Relaxed surfaces of AgCuCdSiS4 (I-4)

Miller indices refer to the conventional cell with roughly a = 5.6 Å, c = 10.8 Å. A slab's termination, or an adsorbate's site, needn't be the most stable one. Unless it was free, the lattice is the bulk crystal's, which may come from another functional.

A (001) slab (3 Ag, 3 Cd, 3 Cu, 12 S and 3 Si atoms), relaxed in r2SCAN with the first 10 atoms held:
24
Lattice="5.5552 0 0 0 5.5552 0 0 0 30.3942" pbc="T T F"
Cu 0 0 12.531
Ag 2.778 2.778 12.531
S 1.106 1.469 13.908
S 4.449 4.086 13.908
Cd 2.778 0 15.197
Si 0 2.778 15.197
S 4.246 1.671 16.486
S 1.309 3.884 16.486
Ag 0 0 17.863
Cu 2.778 2.778 17.863
Ag 0 0 8.108
S 1.828 1.407 8.535
S 3.727 4.148 8.535
Cd 0 2.778 9.827
Si 2.778 0 9.857
S 4.09 1.104 11.158
S 1.465 4.452 11.158
S 1.652 1.295 19.236
S 3.903 4.26 19.236
Si 2.778 0 20.532
Cd 0 2.778 20.581
S 3.876 1.274 21.888
S 1.68 4.281 21.888
Cu 0 0 22.052

A (001) slab (3 Ag, 3 Cd, 3 Cu, 12 S and 3 Si atoms), relaxed in r2SCAN with the first 8 atoms held:
24
Lattice="5.5552 0 0 0 5.5552 0 0 0 29.0175" pbc="T T F"
Cu 0 0 12.531
Ag 2.778 2.778 12.531
S 1.106 1.469 13.908
S 4.449 4.086 13.908
Cd 2.778 0 15.197
Si 0 2.778 15.197
S 4.246 1.671 16.486
S 1.309 3.884 16.486
Ag 0 0 6.713
Cu 2.778 2.778 8.106
S 1.515 1.127 8.461
S 4.04 4.428 8.461
Cd 0 2.778 9.832
Si 2.778 0 9.866
S 4.083 1.123 11.121
S 1.472 4.433 11.121
Ag 0 0 17.982
Cu 2.778 2.778 17.961
S 1.652 1.324 19.248
S 3.903 4.232 19.248
Si 2.778 0 20.585
Cd 0 2.778 20.758
S 4.055 1.075 21.839
S 1.5 4.48 21.839

A (103) slab (4 Ag, 4 Cd, 4 Cu, 16 S and 4 Si atoms), relaxed in r2SCAN with the first 12 atoms held:
32
Lattice="5.5552 0 0 -2.7776 9.8923 0 0 0 26.1167" pbc="T T F"
S 1.671 6.107 11.064
Cu 2.778 8.086 11.432
S 1.309 9.76 11.995
Cd 0 1.97 12.18
S 3.884 3.902 12.475
Ag 0 5.747 12.929
S -1.309 7.896 13.188
Si 0 9.523 13.677
S 1.671 1.428 14.058
Cu 2.778 3.407 14.426
S 1.309 5.081 14.989
Cd 2.778 7.183 15.174
S 1.479 7.417 7.358
S 4.596 1.014 7.722
Si 2.359 8.993 8.288
S 3.972 4.539 8.909
Cu -0.285 2.704 8.994
Cd -0.075 6.537 9.167
S -1.565 8.719 9.578
Ag 3.126 0.639 9.715
S 1.557 2.61 10.233
Si 2.794 4.328 10.669
S 1.187 9.171 15.427
S 4.311 3.157 16.144
Ag 0.289 0.933 16.233
Si -0.023 4.851 16.678
S -1.012 6.757 17.033
Cu -0.328 9.077 17.016
Cd 2.452 2.425 17.728
Ag 2.724 5.816 18.211
S 1.365 0.382 18.426
S 0.886 4.377 18.547

A (116) slab (7 Ag, 7 Cd, 7 Cu, 28 S and 7 Si atoms), relaxed in r2SCAN with the first 24 atoms held:
56
Lattice="7.8562 0 0 0 12.9342 0 0 0 27.6123" pbc="T T F"
Cu 0 2.198 12.057
Ag 3.928 2.198 12.057
Si 1.964 8.665 12.057
Cd 5.892 8.665 12.057
S 5.749 11.219 12.317
S 4.184 4.685 12.443
S 2.107 10.752 12.528
S 7.6 4.424 12.561
Cd 1.964 5.086 13.677
Si 5.892 5.086 13.677
Ag 0 11.553 13.677
Cu 3.928 11.553 13.677
S 1.821 7.64 13.936
S 0.256 1.106 14.062
S 6.035 7.173 14.147
S 3.672 0.845 14.18
Si 1.964 1.507 15.296
Cd 5.892 1.507 15.296
Cu 0 7.974 15.296
Ag 3.928 7.974 15.296
S 5.749 4.061 15.555
S 4.184 10.461 15.681
S 2.107 3.594 15.766
S 7.6 10.2 15.799
S 3.452 2.276 7.492
S 0.105 2.805 7.542
Ag 0.006 0.48 8.004
Cd 5.631 2.386 8.605
Si 1.928 3.009 8.747
S 2.137 5.111 8.976
S 4.245 12.065 9.091
S 7.601 11.47 9.341
Ag 3.914 9.781 9.523
Si 5.919 12.242 10.436
Cd 1.983 12.32 10.421
Cu 3.391 5.686 10.646
S 1.818 1.956 10.662
Ag 0.534 5.851 10.684
S 0.28 8.333 10.81
S 6.039 1.392 10.941
S 3.683 7.918 10.95
Cu 3.842 4.807 16.458
Ag 0.06 4.594 16.629
Si 5.891 10.937 16.897
Cd 1.968 10.852 17.038
S 2.074 0.555 17.22
S 0.23 6.917 17.309
S 5.755 0.093 17.428
Cu 7.845 0.398 17.497
S 3.65 6.7 17.524
Cd 5.869 7.655 18.145
Si 1.849 7.239 18.804
S 5.984 10.068 18.87
S 1.816 9.409 19.143
Cu 3.896 9.786 19.141
S 1.665 6.134 20.423
